Relaxed structures: I4/mcm CoSn2(101) on P63mc AlN(11-20)

4 cells of CoSn2(101) on 4 of AlN(11-20), with [1-1-1] along [1-100]; the film is strained by +3.5% and −1.1% in the plane and −0.7% along its normal. The learned potential PET-MAD placed the film on the substrate, for up to three pairs of terminations. DFT then relaxed up to 6 Å on each side of the interface, with the rest of the substrate held and the rest of the film rigid, and the same atoms of each slab alone.

The interface (96 Al, 24 Co, 96 N and 48 Sn atoms), relaxed in r2SCAN+rVV10:
264
Lattice="0 5.3721 0 -19.8872 0 0 0 0 43.2" pbc="T T F"
N -16.78 0.896 6.764
N -11.808 0.896 6.764
N -6.837 0.896 6.764
N -1.865 0.896 6.764
N -19.265 4.478 6.765
N -14.293 4.478 6.765
N -9.321 4.478 6.765
N -4.349 4.478 6.765
Al -15.018 0.734 6.935
Al -10.046 0.734 6.935
Al -5.074 0.734 6.935
Al -0.103 0.734 6.935
Al -17.502 4.64 6.932
Al -12.53 4.64 6.932
Al -7.559 4.64 6.932
Al -2.587 4.64 6.932
Al -17.4 1.804 8.247
Al -12.428 1.804 8.247
Al -7.456 1.804 8.247
Al -2.484 1.804 8.247
Al -14.915 3.568 8.246
Al -9.943 3.568 8.246
Al -4.971 3.568 8.246
Al 0.001 3.568 8.246
N -19.296 1.79 8.284
N -14.324 1.79 8.284
N -9.352 1.79 8.284
N -4.381 1.79 8.284
N -16.81 3.582 8.283
N -11.838 3.582 8.283
N -6.867 3.582 8.283
N -1.895 3.582 8.283
N -16.824 0.905 9.84
N -11.853 0.905 9.84
N -6.881 0.905 9.84
N -1.909 0.905 9.84
N -19.31 4.468 9.839
N -14.338 4.468 9.839
N -9.366 4.468 9.839
N -4.394 4.468 9.839
Al -14.924 0.891 9.859
Al -9.953 0.891 9.859
Al -4.981 0.891 9.859
Al -0.009 0.891 9.859
Al -17.409 4.482 9.858
Al -12.438 4.482 9.858
Al -7.466 4.482 9.858
Al -2.494 4.482 9.858
N -19.305 1.79 11.392
Al -17.41 1.794 11.394
N -14.333 1.79 11.392
Al -12.438 1.794 11.394
N -9.361 1.79 11.392
Al -7.466 1.794 11.394
N -4.389 1.79 11.392
Al -2.494 1.794 11.394
N -16.82 3.582 11.392
Al -14.924 3.579 11.394
N -11.848 3.582 11.392
Al -9.952 3.579 11.394
N -6.876 3.582 11.392
Al -4.98 3.579 11.394
N -1.904 3.582 11.392
Al -0.009 3.579 11.394
N -16.821 0.895 12.941
Al -14.924 0.895 12.941
N -11.849 0.895 12.941
Al -9.952 0.895 12.941
N -6.878 0.895 12.941
Al -4.98 0.895 12.941
N -1.906 0.895 12.941
Al -0.008 0.895 12.941
N -19.307 4.477 12.941
Al -17.41 4.477 12.941
N -14.335 4.477 12.941
Al -12.438 4.477 12.941
N -9.364 4.477 12.941
Al -7.466 4.477 12.941
N -4.392 4.477 12.941
Al -2.494 4.477 12.941
N -19.307 1.791 14.492
Al -17.41 1.791 14.492
N -14.335 1.791 14.492
Al -12.438 1.791 14.492
N -9.364 1.791 14.492
Al -7.466 1.791 14.492
N -4.392 1.791 14.492
Al -2.494 1.791 14.492
N -16.821 3.581 14.492
Al -14.924 3.581 14.492
N -11.849 3.581 14.492
Al -9.952 3.581 14.492
N -6.878 3.581 14.492
Al -4.98 3.581 14.492
N -1.906 3.581 14.492
Al -0.008 3.581 14.492
N -16.821 0.895 16.042
Al -14.924 0.895 16.042
N -11.849 0.895 16.042
Al -9.952 0.895 16.042
N -6.878 0.895 16.042
Al -4.98 0.895 16.042
N -1.906 0.895 16.042
Al -0.008 0.895 16.042
N -19.307 4.477 16.042
Al -17.41 4.477 16.042
N -14.335 4.477 16.042
Al -12.438 4.477 16.042
N -9.364 4.477 16.042
Al -7.466 4.477 16.042
N -4.392 4.477 16.042
Al -2.494 4.477 16.042
N -19.307 1.791 17.593
Al -17.41 1.791 17.593
N -14.335 1.791 17.593
Al -12.438 1.791 17.593
N -9.364 1.791 17.593
Al -7.466 1.791 17.593
N -4.392 1.791 17.593
Al -2.494 1.791 17.593
N -16.821 3.581 17.593
Al -14.924 3.581 17.593
N -11.849 3.581 17.593
Al -9.952 3.581 17.593
N -6.878 3.581 17.593
Al -4.98 3.581 17.593
N -1.906 3.581 17.593
Al -0.008 3.581 17.593
Al -14.927 0.905 19.145
N -11.853 0.898 19.136
Al -9.954 0.892 19.13
N -6.872 0.899 19.135
Al -0.019 0.893 19.144
N -19.307 4.474 19.145
Al -17.412 4.483 19.141
N -14.331 4.49 19.134
Al -12.432 4.483 19.138
N -9.364 4.479 19.138
Al -7.463 4.483 19.143
N -16.823 0.905 19.161
Al -4.974 0.896 19.158
N -1.914 0.886 19.166
N -4.397 4.469 19.159
Al -2.501 4.46 19.163
N -19.309 1.777 20.701
Al -17.407 1.803 20.722
N -14.332 1.808 20.702
Al -12.433 1.805 20.674
N -9.372 1.787 20.664
Al -7.474 1.804 20.668
N -4.401 1.781 20.726
N -1.91 3.55 20.717
N -16.808 3.597 20.697
Al -14.916 3.594 20.661
N -11.849 3.59 20.689
Al -9.95 3.574 20.679
N -6.891 3.596 20.704
Al -4.99 3.577 20.716
Al -0.02 3.564 20.675
Al -2.507 1.751 20.754
N -11.856 0.902 22.212
Al -9.963 0.887 22.224
N -6.897 0.91 22.212
N -19.267 4.48 22.221
Al -17.384 4.523 22.236
N -14.288 4.517 22.209
N -9.39 4.478 22.239
N -1.924 0.81 22.317
N -16.77 0.92 22.285
Al -14.897 0.909 22.264
Al -5.006 0.899 22.302
Al -0.036 0.871 22.251
Al -2.512 4.403 22.309
Al -12.396 4.497 22.256
Al -7.499 4.517 22.258
N -4.398 4.479 22.281
Al -7.602 1.875 23.646
Al -14.88 3.518 23.595
Al -0.006 3.466 23.622
N -19.188 1.787 23.698
Al -12.404 1.849 23.72
N -9.399 1.774 23.712
N -1.844 3.358 23.725
Al -10.009 3.495 23.709
Al -5.06 3.538 23.747
N -16.701 3.603 23.72
N -14.258 1.827 23.8
N -4.459 1.8 23.845
N -11.853 3.578 23.759
N -6.907 3.608 23.751
Al -17.329 1.815 23.873
Al -2.589 1.614 23.956
Sn -19.481 0.732 25.632
Sn -6.087 1.438 25.704
Co -6.582 4.141 25.676
Sn -11.143 0.747 25.811
Co -11.484 3.608 25.762
Sn -16.857 4.353 25.777
Sn -1.499 3.491 25.93
Sn -14.604 1.505 26.035
Co -1.968 0.738 26.294
Co -17.097 1.441 26.275
Sn -4.141 4.681 26.299
Sn -9.032 3.512 26.394
Sn -13.446 4.396 27.331
Sn -8.5 0.804 27.752
Sn -3.578 2.035 27.77
Sn -18.471 2.906 27.805
Co -15.73 3.198 27.86
Co -5.786 0.576 28.059
Co -10.762 4.746 28.052
Co -0.93 2.12 28.193
Sn -6.404 3.339 28.301
Sn -11.42 2.099 28.414
Sn -16.372 0.511 28.502
Sn -1.442 4.844 28.547
Sn -14.047 2.067 29.711
Sn -9.065 3.486 29.758
Sn -4.12 4.783 29.785
Sn -19.002 0.707 29.851
Co -14.691 4.715 30.014
Co -9.743 0.813 30.119
Co -4.791 2.11 30.128
Co -19.62 3.444 30.117
Sn -12.065 4.832 30.368
Sn -7.074 0.779 30.451
Sn -2.119 2.169 30.484
Sn -16.982 3.457 30.455
Sn -16.315 0.85 31.823
Sn -11.344 2.193 31.823
Sn -6.372 3.536 31.823
Sn -1.4 4.879 31.823
Co -13.665 0.854 32.127
Co -8.693 2.197 32.127
Co -3.721 3.541 32.127
Co -18.637 4.883 32.127
Sn -4.384 0.879 32.519
Sn -19.299 2.222 32.519
Sn -14.327 3.565 32.519
Sn -9.356 4.908 32.519
Sn -7.023 0.968 33.812
Sn -2.051 2.311 33.812
Sn -16.966 3.654 33.812
Sn -11.995 4.997 33.812
Co -17.605 0.935 34.117
Co -12.634 2.278 34.117
Co -7.662 3.621 34.117
Co -2.69 4.964 34.117
Sn -14.866 0.968 34.585
Sn -9.894 2.311 34.585
Sn -4.922 3.654 34.585
Sn -19.838 4.997 34.585
Co -1.647 1.115 35.97
Co -16.562 2.458 35.97
Co -11.59 3.801 35.97
Co -6.618 5.144 35.97
Sn -4.194 0.841 36.079
Sn -19.11 2.184 36.079
Sn -14.138 3.527 36.079
Sn -9.166 4.87 36.079
Sn -11.846 1.103 36.532
Sn -6.874 2.446 36.532
Sn -1.902 3.789 36.532
Sn -16.818 5.132 36.532

The strained slab of I4/mcm CoSn2(101) alone (24 Co and 48 Sn atoms), relaxed in r2SCAN+rVV10:
72
Lattice="0 5.3721 0 -19.8872 0 0 0 0 24" pbc="T T F"
Sn -11.574 0.501 6.569
Sn -6.602 1.845 6.569
Sn -1.631 3.188 6.569
Sn -16.546 4.53 6.569
Sn -19.275 0.745 7.044
Sn -14.303 2.088 7.044
Sn -9.332 3.431 7.044
Sn -4.36 4.774 7.044
Co -1.941 0.498 7.112
Co -16.856 1.841 7.112
Co -11.884 3.184 7.112
Co -6.912 4.527 7.112
Sn -8.581 0.642 8.496
Sn -3.61 1.985 8.496
Sn -18.525 3.328 8.496
Sn -13.553 4.671 8.496
Co -5.848 0.689 9
Co -0.876 2.032 9
Co -15.791 3.375 9
Co -10.82 4.718 9
Sn -16.425 0.662 9.282
Sn -11.453 2.005 9.282
Sn -6.481 3.348 9.282
Sn -1.509 4.691 9.282
Sn -19.057 0.768 10.614
Sn -14.085 2.111 10.614
Sn -9.113 3.454 10.614
Sn -4.141 4.797 10.614
Co -9.78 0.78 10.974
Co -4.808 2.123 10.974
Co -19.723 3.466 10.974
Co -14.752 4.809 10.974
Sn -7.137 0.799 11.29
Sn -2.165 2.142 11.29
Sn -17.081 3.485 11.29
Sn -12.109 4.828 11.29
Sn -16.356 0.856 12.676
Sn -11.384 2.2 12.676
Sn -6.412 3.543 12.676
Sn -1.441 4.886 12.676
Co -13.706 0.861 12.98
Co -8.734 2.204 12.98
Co -3.762 3.547 12.98
Co -18.677 4.89 12.98
Sn -4.425 0.885 13.371
Sn -19.34 2.228 13.371
Sn -14.368 3.571 13.371
Sn -9.396 4.914 13.371
Sn -7.064 0.974 14.664
Sn -2.092 2.317 14.664
Sn -17.007 3.66 14.664
Sn -12.035 5.004 14.664
Co -17.646 0.941 14.97
Co -12.674 2.284 14.97
Co -7.703 3.627 14.97
Co -2.731 4.97 14.97
Sn -14.907 0.974 15.438
Sn -9.935 2.317 15.438
Sn -4.963 3.66 15.438
Sn -19.878 5.003 15.438
Co -1.687 1.122 16.822
Co -16.603 2.465 16.822
Co -11.631 3.808 16.822
Co -6.659 5.151 16.822
Sn -4.235 0.847 16.931
Sn -19.15 2.19 16.931
Sn -14.179 3.533 16.931
Sn -9.207 4.876 16.931
Sn -11.886 1.109 17.384
Sn -6.915 2.452 17.384
Sn -1.943 3.795 17.384
Sn -16.858 5.138 17.384
